Relaxed structures: Fm-3m RbF(100) on I4/mcm AgAuF4(100)

4 cells of RbF(100) on 1 of AgAuF4(100), with [001] along [010]; the film is strained by +0.6% and −3.3% in the plane and +0.9% along its normal. The learned potential PET-MAD placed the film on the substrate, for up to three pairs of terminations. DFT then relaxed up to 6 Å on each side of the interface, with the rest of the substrate held and the rest of the film rigid, and the same atoms of each slab alone.

The interface (16 Ag, 16 Au, 92 F and 28 Rb atoms), relaxed in r2SCAN+rVV10:
152
Lattice="5.6233 0 0 0 10.8029 0 0 0 53.76" pbc="T T F"
F 4.431 1.355 6.529
F 1.191 4.026 6.531
F 1.2 6.756 6.528
F 4.446 9.42 6.531
Au 0.156 5.396 7.422
Au 5.474 10.796 7.42
Ag 2.811 2.695 7.501
Ag 2.811 8.097 7.51
F 0.91 1.361 8.329
F 4.703 4.039 8.331
F 4.717 6.763 8.33
F 0.927 9.444 8.334
F 3.752 1.381 9.382
F 1.873 4.013 9.384
F 1.869 6.78 9.384
F 3.756 9.418 9.387
Ag 5.623 2.698 10.294
Au 2.847 5.399 10.35
Ag 0.002 8.1 10.292
Au 2.776 0 10.351
F 1.805 1.383 11.318
F 3.823 4.02 11.319
F 3.82 6.782 11.316
F 1.8 9.424 11.32
F 4.64 1.384 12.219
F 0.983 4.018 12.219
F 0.983 6.785 12.219
F 4.64 9.419 12.219
Au 0 0 13.202
Ag 2.812 2.701 13.202
Au 0 5.401 13.202
Ag 2.812 8.102 13.202
F 0.983 1.384 14.185
F 4.64 4.018 14.185
F 4.64 6.785 14.185
F 0.983 9.419 14.185
F 3.795 1.384 15.031
F 1.828 4.018 15.031
F 1.828 6.785 15.031
F 3.795 9.419 15.031
Au 2.812 0 16.014
Ag 0 2.701 16.014
Au 2.812 5.401 16.014
Ag 0 8.102 16.014
F 1.828 1.384 16.997
F 3.795 4.018 16.997
F 3.795 6.785 16.997
F 1.828 9.419 16.997
F 4.64 1.384 17.842
F 0.983 4.018 17.842
F 0.983 6.785 17.842
F 4.64 9.419 17.842
Au 0 0 18.826
Ag 2.812 2.701 18.826
Au 0 5.401 18.826
Ag 2.812 8.102 18.826
F 0.983 1.384 19.809
F 4.64 4.018 19.809
F 4.64 6.785 19.809
F 0.983 9.419 19.809
F 3.795 1.384 20.654
F 1.828 4.018 20.654
F 1.828 6.785 20.654
F 3.795 9.419 20.654
Au 2.812 0 21.637
Ag 0 2.701 21.637
Au 2.812 5.401 21.637
Ag 0 8.102 21.637
F 1.828 1.384 22.62
F 3.795 4.018 22.62
F 3.795 6.785 22.62
F 1.828 9.419 22.62
F 4.651 1.373 23.506
F 0.971 4.029 23.506
F 0.971 6.774 23.506
F 4.65 9.43 23.506
Au 0.013 0 24.479
Ag 2.811 2.701 24.494
Au 5.608 5.401 24.479
Ag 2.811 8.102 24.493
F 0.991 1.377 25.449
F 4.63 4.024 25.449
F 4.63 6.779 25.449
F 0.991 9.425 25.449
F 3.892 1.39 26.377
F 1.726 4.01 26.377
F 1.729 6.792 26.377
F 3.892 9.412 26.377
Au 2.847 -0.001 27.257
Au 2.773 5.4 27.258
Ag 5.621 2.7 27.513
Ag 5.621 8.101 27.511
F 1.768 1.359 28.115
F 3.849 4.039 28.116
F 3.852 6.759 28.116
F 1.768 9.442 28.115
F 5.62 2.698 29.889
F 5.621 8.099 29.889
Rb 5.427 5.398 30.173
Rb 0.189 10.8 30.172
Rb 2.808 2.698 30.292
Rb 2.809 8.099 30.29
F 2.535 5.399 30.406
F 3.081 10.8 30.406
Rb 5.618 2.693 32.998
F 5.525 5.394 33.004
Rb 5.619 8.095 32.998
F 0.088 10.796 33.004
F 2.806 2.694 33.072
Rb 2.728 5.395 33.099
F 2.807 8.095 33.071
Rb 2.885 10.796 33.098
Rb 2.807 2.693 35.857
F 5.619 2.693 35.857
F 2.807 5.394 35.857
Rb 5.619 5.394 35.857
Rb 2.807 8.094 35.857
F 5.619 8.094 35.857
F 2.807 10.795 35.857
Rb 5.619 10.795 35.857
F 2.807 2.693 38.675
Rb 5.619 2.693 38.675
Rb 2.807 5.394 38.675
F 5.619 5.394 38.675
F 2.807 8.094 38.675
Rb 5.619 8.094 38.675
Rb 2.807 10.795 38.675
F 5.619 10.795 38.675
Rb 2.807 2.693 41.493
F 5.619 2.693 41.493
F 2.807 5.394 41.493
Rb 5.619 5.394 41.493
Rb 2.807 8.094 41.493
F 5.619 8.094 41.493
F 2.807 10.795 41.493
Rb 5.619 10.795 41.493
Rb 2.815 -0.001 44.306
F 5.618 -0.001 44.339
Rb 0.004 2.7 44.306
F 2.807 2.7 44.339
Rb 2.815 5.401 44.306
F 5.618 5.4 44.339
Rb 0.004 8.101 44.306
F 2.807 8.101 44.339
Rb 2.805 2.693 47.135
F 5.616 2.693 47.075
F 2.804 5.394 47.075
Rb 5.617 5.394 47.135
Rb 2.805 8.095 47.135
F 5.616 8.095 47.075
F 2.804 10.795 47.075
Rb 5.617 10.795 47.135

The strained slab of Fm-3m RbF(100) alone (28 F and 28 Rb atoms), relaxed in r2SCAN+rVV10:
56
Lattice="5.6233 0 0 0 10.8029 0 0 0 30.24" pbc="T T F"
Rb 2.802 2.681 6.659
F 5.613 2.681 6.719
F 2.801 5.382 6.719
Rb 5.614 5.382 6.659
Rb 2.802 8.082 6.659
F 5.613 8.082 6.719
F 2.801 10.783 6.719
Rb 5.614 10.783 6.659
F 2.801 2.682 9.461
Rb 5.615 2.681 9.492
Rb 2.803 5.382 9.492
F 5.613 5.382 9.461
F 2.801 8.083 9.461
Rb 5.615 8.082 9.492
Rb 2.803 10.783 9.492
F 5.613 10.784 9.461
Rb 2.804 2.68 12.303
F 5.615 2.68 12.303
F 2.804 5.381 12.303
Rb 5.615 5.381 12.303
Rb 2.804 8.082 12.303
F 5.615 8.082 12.303
F 2.804 10.783 12.303
Rb 5.615 10.783 12.303
F 2.804 2.68 15.121
Rb 5.615 2.68 15.121
Rb 2.804 5.381 15.121
F 5.615 5.381 15.121
F 2.804 8.082 15.121
Rb 5.615 8.082 15.121
Rb 2.804 10.783 15.121
F 5.615 10.783 15.121
Rb 2.804 2.68 17.939
F 5.615 2.68 17.939
F 2.804 5.381 17.939
Rb 5.615 5.381 17.939
Rb 2.804 8.082 17.939
F 5.615 8.082 17.939
F 2.804 10.783 17.939
Rb 5.615 10.783 17.939
Rb 0.001 2.687 20.751
F 2.804 2.687 20.785
Rb 2.812 5.388 20.751
F 5.615 5.388 20.785
Rb 0.001 8.089 20.751
F 2.804 8.088 20.785
Rb 2.812 10.79 20.751
F 5.615 10.789 20.785
F 5.613 2.68 23.521
F 2.801 5.381 23.521
F 5.613 8.082 23.521
F 2.801 10.783 23.521
Rb 2.803 2.681 23.581
Rb 5.614 5.381 23.581
Rb 2.803 8.082 23.581
Rb 5.614 10.783 23.581
